Relaxed structures from a DFT study of Si on Ga's site next to a vacancy of Ga in Ga2O3 (C2/m); on the Ga site with 4 O at a mean 1.84 Å and the Ga site with 4 O at a mean 1.84 Å

They can include metastable forms, forms that only their symmetry keeps from distorting, and reference structures, such as a clean host or a free molecule. Many lattices were held, and may come from another functional. Learned potentials proposed many of the starting structures, and made any amorphous part.

A supercell with the defect (66 Ga, 102 O and 1 Si atoms, charge -1, net moment 1 μB), relaxed in HSE06:
169
Lattice="-3.3507 -4.5598 -11.2842 -1.3888 -12.1593 5.641 -10.8679 6.0797 -5.6454" pbc="T T T"
Ga -13.55 -1.5 -15.276
Ga -13.542 1.52 -15.28
O -13.078 -4.552 -13.5
O -13.069 -1.515 -13.501
O -13.076 1.517 -13.5
Ga -10.163 -2.994 -12.947
Ga -10.159 0.106 -12.947
O -9.21 -1.452 -12.656
O -9.2 -4.517 -12.619
Ga -13.416 -6.081 -12.359
Ga -13.408 -3.034 -12.344
Ga -13.393 -0.001 -12.332
O -11.552 -6.077 -11.694
O -5.342 -4.481 -11.661
O -11.517 -3.049 -11.656
O -11.501 0.007 -11.651
O -7.333 -6.07 -11.056
O -13.585 -7.575 -10.936
O -13.583 -4.577 -10.927
O -7.462 -3.064 -10.902
O -13.557 -1.522 -10.927
Ga -11.706 -7.59 -10.278
Ga -11.703 -4.572 -10.275
Ga -5.563 -3.046 -10.251
Ga -11.673 -10.593 -10.224
Ga -5.653 -6.072 -10.214
Ga -11.659 -1.576 -10.217
Ga -11.655 1.469 -10.246
O -9.757 -10.503 -9.902
O -3.676 -6.069 -9.925
O -9.751 -1.673 -9.895
O -9.748 1.44 -9.917
O -9.87 -7.421 -9.701
O -9.868 -4.75 -9.7
Ga -8.784 -8.899 -9.593
Ga -8.778 -3.276 -9.592
Ga -8.794 -0.123 -9.629
O -12.002 -12.115 -9.083
O -12.098 -9.087 -9.096
O -5.876 -7.604 -9.061
O -11.822 -6.082 -9.055
O -5.875 -4.541 -9.061
O -12.097 -3.078 -9.088
O -5.889 -1.516 -9.089
O -11.992 -0.053 -9.077
O -11.98 2.979 -9.078
Si -10.179 -6.084 -8.467
O -8.362 -12.124 -7.852
O -8.549 -6.084 -7.862
O -8.336 -0.055 -7.852
O -8.275 -9.083 -7.834
O -8.27 -3.087 -7.833
Ga -11.555 -8.906 -7.351
Ga -5.447 -13.68 -7.294
Ga -5.45 -10.634 -7.309
Ga -5.426 -7.598 -7.297
Ga -5.418 -4.556 -7.297
Ga -11.556 -3.255 -7.342
Ga -5.455 -1.534 -7.313
Ga -11.549 -0.109 -7.296
Ga -11.541 2.971 -7.291
O -10.513 -7.404 -7.202
O -10.51 -4.757 -7.201
O -4.462 -12.156 -7.02
O -10.599 -10.501 -7.031
O -4.45 -9.124 -7
O -4.437 -6.08 -6.997
O -4.436 -3.032 -7.009
O -10.593 -1.661 -7.023
O -10.564 1.434 -7.02
O -10.576 4.524 -7.045
Ga -8.691 -13.671 -6.686
Ga -8.686 -10.601 -6.716
Ga -2.513 -3.036 -6.703
Ga -8.676 -1.574 -6.711
Ga -8.665 1.482 -6.695
Ga -8.656 -7.592 -6.649
Ga -8.649 -4.577 -6.649
O -6.794 -13.661 -6.015
O -6.786 -10.631 -6.006
O -12.881 -9.083 -6.029
O -6.765 -7.579 -6
O -6.761 -4.586 -6.002
O -12.89 -3.084 -6.02
O -6.78 -1.534 -6
O -6.789 1.52 -6.013
O -13.005 -6.083 -5.9
O -8.848 -12.166 -5.285
O -8.83 -9.11 -5.275
O -2.678 -4.554 -5.269
O -8.823 -3.06 -5.269
O -2.687 -1.511 -5.295
O -8.827 -0.019 -5.277
O -8.837 3.049 -5.276
O -8.796 -6.083 -5.227
Ga -6.958 -12.155 -4.606
Ga -6.934 -9.114 -4.596
Ga -13.054 -7.673 -4.57
Ga -6.919 -6.073 -4.572
Ga -6.927 -3.027 -4.579
Ga -6.946 0.005 -4.586
Ga -6.947 3.07 -4.592
O -5.03 -15.188 -4.282
O -5.042 -12.149 -4.275
O -5.024 -9.103 -4.271
O -11.139 -7.653 -4.327
O -5.004 -6.066 -4.257
O -11.15 -4.56 -4.333
O -5.017 -3.029 -4.291
O -11.155 -1.519 -4.278
O -5.035 0.037 -4.295
O -11.154 1.521 -4.271
Ga -4.054 -13.673 -3.994
Ga -4.052 -10.63 -3.988
Ga -10.172 -9.183 -3.983
Ga -4.021 -7.59 -3.972
Ga -10.2 -6.104 -4.023
Ga -4.022 -4.538 -3.964
Ga -10.177 -3.043 -3.992
Ga -4.049 -1.489 -4.015
Ga -10.173 0.006 -3.989
O -7.288 -10.633 -3.44
O -7.26 -7.603 -3.428
O -7.253 -4.546 -3.425
O -7.247 -1.509 -3.414
O -7.269 1.545 -3.44
O -3.545 -1.501 -2.282
O -3.6 -13.67 -2.223
O -3.614 -10.639 -2.21
O -9.727 -9.15 -2.208
O -3.598 -7.589 -2.192
O -9.748 -6.095 -2.235
O -3.6 -4.535 -2.186
O -9.73 -3.05 -2.223
O -3.621 1.536 -2.196
Ga -6.837 -10.638 -1.665
Ga -6.817 -7.602 -1.654
Ga -6.803 -4.546 -1.652
Ga -6.793 -1.498 -1.616
O -5.862 -12.166 -1.381
O -5.839 -9.128 -1.367
O -5.841 -6.08 -1.361
O -11.961 -4.557 -1.408
O -5.841 -3.032 -1.326
Ga -3.962 -12.16 -1.1
Ga -10.058 -7.609 -1.055
Ga -10.06 -4.573 -1.071
Ga -3.92 -9.114 -1.043
Ga -3.932 -6.05 -1.031
Ga -3.906 -2.97 -1.012
Ga -3.915 -0.04 -1.012
O -8.168 -7.587 -0.37
O -2.034 -6.107 -0.367
O -8.173 -4.545 -0.379
O -1.988 -3.117 -0.365
O -10.229 -6.075 0.346
O -4.097 -10.635 0.373
O -4.093 -7.591 0.368
O -4.105 -4.533 0.387
Ga -2.199 -7.585 1.035
Ga -2.206 -4.543 1.041
Ga -2.2 -10.598 1.07
O -6.418 -9.057 1.364
Ga -5.448 -10.593 1.67
Ga -5.453 -7.498 1.652
O -2.499 -12.175 2.186
O -2.54 -9.101 2.21
O -2.529 -6.074 2.199
Ga -2.072 -12.177 3.98
